Relaxed structures: Fm-3m CoSi2(110) on I4/mmm Pt2Si(101)

4 cells of CoSi2(110) on 6 of Pt2Si(101), with [1-10] along [010]; the film is strained by +4.9% and +0.9% in the plane and −2.2% along its normal. The learned potential PET-MAD placed the film on the substrate, for up to three pairs of terminations. DFT then relaxed up to 6 Å on each side of the interface, with the rest of the substrate held and the rest of the film rigid, and the same atoms of each slab alone.

The interface (28 Co, 48 Pt and 80 Si atoms), relaxed in r2SCAN+rVV10:
156
Lattice="3.9379 0 0 0 21.4163 0 0 0 38.4" pbc="T T F"
Pt 1.966 1.586 7.271
Pt 3.935 5.156 7.271
Pt 1.966 8.725 7.271
Pt 3.935 12.294 7.271
Pt 1.966 15.864 7.271
Pt 3.935 19.433 7.271
Si 3.936 0.376 7.75
Si 1.967 3.946 7.75
Si 3.936 7.515 7.75
Si 1.967 11.084 7.75
Si 3.936 14.654 7.75
Si 1.967 18.223 7.75
Pt 3.936 2.788 8.711
Pt 1.967 6.358 8.711
Pt 3.936 9.927 8.711
Pt 1.967 13.497 8.711
Pt 3.936 17.066 8.711
Pt 1.967 20.635 8.711
Pt 3.937 0.417 10.287
Pt 1.968 3.987 10.287
Pt 3.937 7.556 10.287
Pt 1.968 11.126 10.287
Pt 3.937 14.695 10.287
Pt 1.968 18.265 10.287
Si 3.937 2.768 11.119
Si 1.968 6.337 11.119
Si 3.937 9.907 11.119
Si 1.968 13.476 11.119
Si 3.937 17.045 11.119
Si 1.968 20.615 11.119
Pt 1.969 1.553 11.924
Pt 0 5.122 11.924
Pt 1.969 8.691 11.924
Pt 0 12.261 11.924
Pt 1.969 15.83 11.924
Pt 0 19.4 11.924
Pt 0 2.639 13.566
Pt 1.969 6.208 13.566
Pt 0 9.778 13.566
Pt 1.969 13.347 13.566
Pt 0 16.916 13.566
Pt 1.969 20.486 13.566
Si 1.965 1.421 14.336
Si 0.003 12.13 14.336
Si 0.001 4.995 14.405
Si 1.966 8.554 14.376
Si 1.968 15.703 14.405
Si 0.003 19.262 14.376
Pt 3.934 0.184 15.165
Pt 1.968 3.827 15.245
Pt 0 7.334 15.194
Pt 1.973 10.892 15.165
Pt 0 14.536 15.245
Pt 1.969 18.042 15.195
Pt 1.973 1.429 16.68
Pt 3.933 12.137 16.68
Pt 1.972 8.459 16.791
Pt 3.933 19.168 16.791
Pt 3.936 5.059 16.877
Pt 1.97 15.768 16.877
Si 0.012 0.249 17.628
Si 1.956 10.957 17.628
Si 2.004 3.859 17.849
Si 3.932 7.382 17.766
Si 3.902 14.567 17.849
Si 1.973 18.09 17.766
Pt 0.04 2.557 18.174
Pt 3.916 9.806 18.181
Pt 1.927 13.265 18.175
Pt 1.99 20.514 18.181
Pt 1.944 6.219 18.69
Pt 0.023 16.927 18.689
Si 0.931 2.449 20.326
Co 2.899 3.777 20.279
Co 2.915 8.589 20.292
Si 0.942 9.96 20.326
Si 1.032 13.157 20.325
Co 3.003 14.485 20.28
Co 2.986 19.297 20.293
Si 1.021 20.668 20.326
Si 0.972 7.477 20.545
Si 0.991 18.186 20.546
Si 0.96 4.916 20.551
Si 1.004 15.624 20.552
Co 0.981 0.845 21.907
Co 0.981 11.554 21.907
Si 2.944 2.187 22.02
Si 2.95 10.203 22.012
Si 2.956 12.895 22.021
Si 2.95 20.911 22.012
Si 2.881 4.918 22.254
Si 2.889 7.475 22.262
Si 3.019 15.626 22.254
Si 3.011 18.183 22.262
Co 0.891 6.199 22.393
Co 1.071 16.908 22.394
Si 0.973 2.137 23.885
Si 0.974 10.26 23.887
Si 0.988 12.845 23.885
Si 0.987 20.969 23.887
Co 2.942 3.431 23.953
Co 2.94 8.969 23.952
Co 2.957 14.139 23.953
Co 2.958 19.677 23.953
Si 0.971 4.661 24.054
Si 0.971 7.737 24.054
Si 0.99 15.368 24.055
Si 0.99 18.446 24.054
Co 0.981 0.845 25.794
Si 2.949 2.136 25.793
Si 2.95 4.91 25.793
Co 0.981 6.2 25.794
Si 2.949 7.49 25.793
Si 2.95 10.264 25.793
Co 0.981 11.554 25.794
Si 2.949 12.844 25.793
Si 2.95 15.618 25.793
Co 0.981 16.908 25.794
Si 2.949 18.198 25.793
Si 2.95 20.972 25.793
Si 0.98 2.238 27.606
Co 2.947 3.523 27.623
Si 0.98 4.813 27.608
Si 0.98 7.592 27.606
Co 2.947 8.877 27.623
Si 0.98 10.167 27.608
Si 0.98 12.946 27.606
Co 2.947 14.231 27.623
Si 0.98 15.521 27.608
Si 0.98 18.3 27.606
Co 2.947 19.586 27.623
Si 0.98 20.875 27.608
Co 0.981 0.848 29.46
Si 2.95 2.142 29.454
Si 2.951 4.91 29.454
Co 0.981 6.202 29.46
Si 2.95 7.496 29.454
Si 2.951 10.264 29.454
Co 0.981 11.556 29.46
Si 2.95 12.851 29.454
Si 2.951 15.618 29.454
Co 0.981 16.91 29.46
Si 2.95 18.205 29.454
Si 2.951 20.972 29.454
Si 0.979 2.314 31.183
Co 2.948 3.525 31.221
Si 0.981 4.734 31.179
Si 0.979 7.668 31.183
Co 2.948 8.879 31.221
Si 0.981 10.088 31.179
Si 0.979 13.022 31.183
Co 2.948 14.233 31.221
Si 0.981 15.443 31.179
Si 0.979 18.376 31.183
Co 2.948 19.587 31.221
Si 0.981 20.797 31.179

The strained slab of Fm-3m CoSi2(110) alone (28 Co and 56 Si atoms), relaxed in r2SCAN+rVV10:
84
Lattice="3.9379 0 0 0 21.4163 0 0 0 24" pbc="T T F"
Co 2.946 3.515 6.518
Co 2.946 8.869 6.518
Co 2.946 14.223 6.518
Co 2.946 19.577 6.518
Si 0.977 2.284 6.598
Si 0.977 4.746 6.599
Si 0.977 7.638 6.598
Si 0.977 10.1 6.599
Si 0.977 12.992 6.598
Si 0.977 15.454 6.599
Si 0.977 18.346 6.598
Si 0.977 20.808 6.599
Co 0.977 0.838 8.322
Si 2.946 2.139 8.326
Si 2.946 4.89 8.326
Co 0.977 6.192 8.322
Si 2.946 7.493 8.326
Si 2.946 10.245 8.326
Co 0.977 11.546 8.322
Si 2.946 12.847 8.326
Si 2.946 15.599 8.326
Co 0.977 16.9 8.322
Si 2.946 18.201 8.326
Si 2.946 20.953 8.326
Si 0.977 2.232 10.176
Co 2.946 3.515 10.155
Si 0.977 4.798 10.176
Si 0.977 7.586 10.176
Co 2.946 8.869 10.155
Si 0.977 10.152 10.176
Si 0.977 12.94 10.176
Co 2.946 14.223 10.155
Si 0.977 15.506 10.176
Si 0.977 18.294 10.176
Co 2.946 19.577 10.155
Si 0.977 20.86 10.176
Co 0.978 0.837 12.002
Si 2.946 2.128 12.001
Si 2.947 4.902 12.001
Co 0.978 6.191 12.002
Si 2.946 7.482 12.001
Si 2.947 10.256 12.001
Co 0.978 11.545 12.002
Si 2.946 12.836 12.001
Si 2.947 15.61 12.001
Co 0.978 16.899 12.002
Si 2.946 18.19 12.001
Si 2.947 20.964 12.001
Si 0.977 2.229 13.814
Co 2.944 3.515 13.831
Si 0.977 4.805 13.815
Si 0.977 7.584 13.814
Co 2.944 8.869 13.831
Si 0.977 10.159 13.815
Si 0.977 12.938 13.814
Co 2.944 14.223 13.831
Si 0.977 15.513 13.815
Si 0.977 18.292 13.814
Co 2.944 19.577 13.831
Si 0.977 20.867 13.815
Co 0.978 0.84 15.668
Si 2.947 2.134 15.662
Si 2.948 4.901 15.662
Co 0.978 6.194 15.668
Si 2.947 7.488 15.662
Si 2.948 10.255 15.662
Co 0.978 11.548 15.668
Si 2.947 12.842 15.662
Si 2.948 15.61 15.662
Co 0.978 16.902 15.668
Si 2.947 18.196 15.662
Si 2.948 20.964 15.662
Si 0.976 2.306 17.391
Co 2.945 3.517 17.429
Si 0.978 4.726 17.387
Si 0.976 7.66 17.391
Co 2.945 8.871 17.429
Si 0.978 10.08 17.387
Si 0.976 13.014 17.391
Co 2.945 14.225 17.429
Si 0.978 15.434 17.387
Si 0.976 18.368 17.391
Co 2.945 19.579 17.429
Si 0.978 20.788 17.387
